Relaxed surfaces of Hf3C2N (P-3m1)

Miller indices refer to the conventional cell with roughly a = 3.2 Å, c = 7.9 Å. A slab's termination, or an adsorbate's site, needn't be the most stable one. Unless it was free, the lattice is the bulk crystal's, which may come from another functional.

A (10-12) slab (10 C, 15 Hf and 5 N atoms), relaxed in PBEsol:
30
Lattice="3.237 0 0 0 9.7085 0 0 0 24.1968" pbc="T T F"
C 1.619 4.836 7.489
C 1.619 8.135 7.543
N 1.619 1.602 7.56
Hf 0 3.247 7.619
Hf 0 6.467 7.608
Hf 0 9.699 7.662
N 0 0.003 9.766
C 0 3.209 9.769
Hf 1.619 4.854 9.845
C 0 6.493 9.803
Hf 1.619 1.653 9.862
Hf 1.619 8.047 9.851
Hf 0 0.021 12.103
C 1.619 1.588 12.091
Hf 0 3.233 12.098
C 1.619 4.878 12.106
Hf 0 6.445 12.094
N 1.619 8.087 12.098
Hf 1.619 4.812 14.335
Hf 1.619 8.127 14.346
Hf 1.619 1.612 14.352
C 0 3.256 14.428
N 0 6.462 14.43
C 0 9.681 14.394
Hf 0 6.476 16.534
Hf 0 3.218 16.578
N 1.619 4.864 16.637
Hf 0 9.707 16.588
C 1.619 1.63 16.708
C 1.619 8.039 16.654

A (10-13) slab (24 C, 36 Hf and 12 N atoms), relaxed in PBEsol:
72
Lattice="6.474 0 0 1.6185 11.5564 0 0 0 26.5361" pbc="T T F"
N 6.478 3.062 7.617
Hf 1.53 4.411 7.901
Hf 4.947 4.408 7.906
C 3.239 5.923 8.071
C 6.475 5.927 8.162
Hf 1.626 7.504 8.573
Hf 4.851 7.506 8.569
C 3.237 9.102 8.837
C 6.476 9.105 8.815
Hf 1.62 10.604 9.248
Hf 4.856 10.605 9.258
N 1.639 0.621 9.458
N 4.837 0.62 9.473
Hf 6.474 2.242 9.562
Hf 3.237 2.18 9.799
C 1.624 3.82 10.001
C 4.851 3.819 9.998
Hf 3.237 5.407 10.394
Hf 6.475 5.439 10.44
C 4.854 7.048 10.717
C 1.621 7.051 10.715
Hf 3.237 8.56 11.072
Hf 6.476 8.571 11.078
N 1.617 10.206 11.317
N 4.859 10.196 11.323
Hf 1.598 0.26 11.729
Hf 4.879 0.265 11.73
C 3.236 1.79 11.927
C 6.475 1.789 11.946
Hf 1.605 3.383 12.277
Hf 4.869 3.384 12.286
C 3.24 4.993 12.624
C 6.471 4.99 12.636
Hf 1.621 6.536 12.933
Hf 4.854 6.537 12.935
N 3.239 8.154 13.271
N 6.472 8.154 13.265
Hf 1.616 9.772 13.603
Hf 4.857 9.772 13.601
C 3.24 11.318 13.9
C 6.471 11.315 13.912
Hf 3.224 1.368 14.25
Hf 6.488 1.368 14.259
C 1.617 2.963 14.59
C 4.856 2.962 14.609
Hf 3.214 4.486 14.806
Hf 6.495 4.491 14.807
N 1.62 6.103 15.219
N 4.852 6.112 15.213
Hf 3.235 7.737 15.458
Hf 6.474 7.748 15.464
C 1.616 9.257 15.821
C 4.857 9.26 15.819
Hf 3.236 10.869 16.096
Hf 6.474 10.901 16.142
C 3.241 0.932 16.538
C 6.468 0.931 16.535
Hf 4.855 2.572 16.737
Hf 1.618 2.51 16.974
N 3.256 4.131 17.063
N 6.453 4.131 17.078
Hf 1.617 5.704 17.288
Hf 4.855 5.703 17.278
C 3.235 7.203 17.721
C 6.474 7.206 17.699
Hf 1.611 8.804 17.963
Hf 4.86 8.802 17.967
C 3.236 10.381 18.374
C 6.472 10.385 18.465
Hf 0.088 0.341 18.635
Hf 3.146 0.343 18.63
N 1.614 1.69 18.919
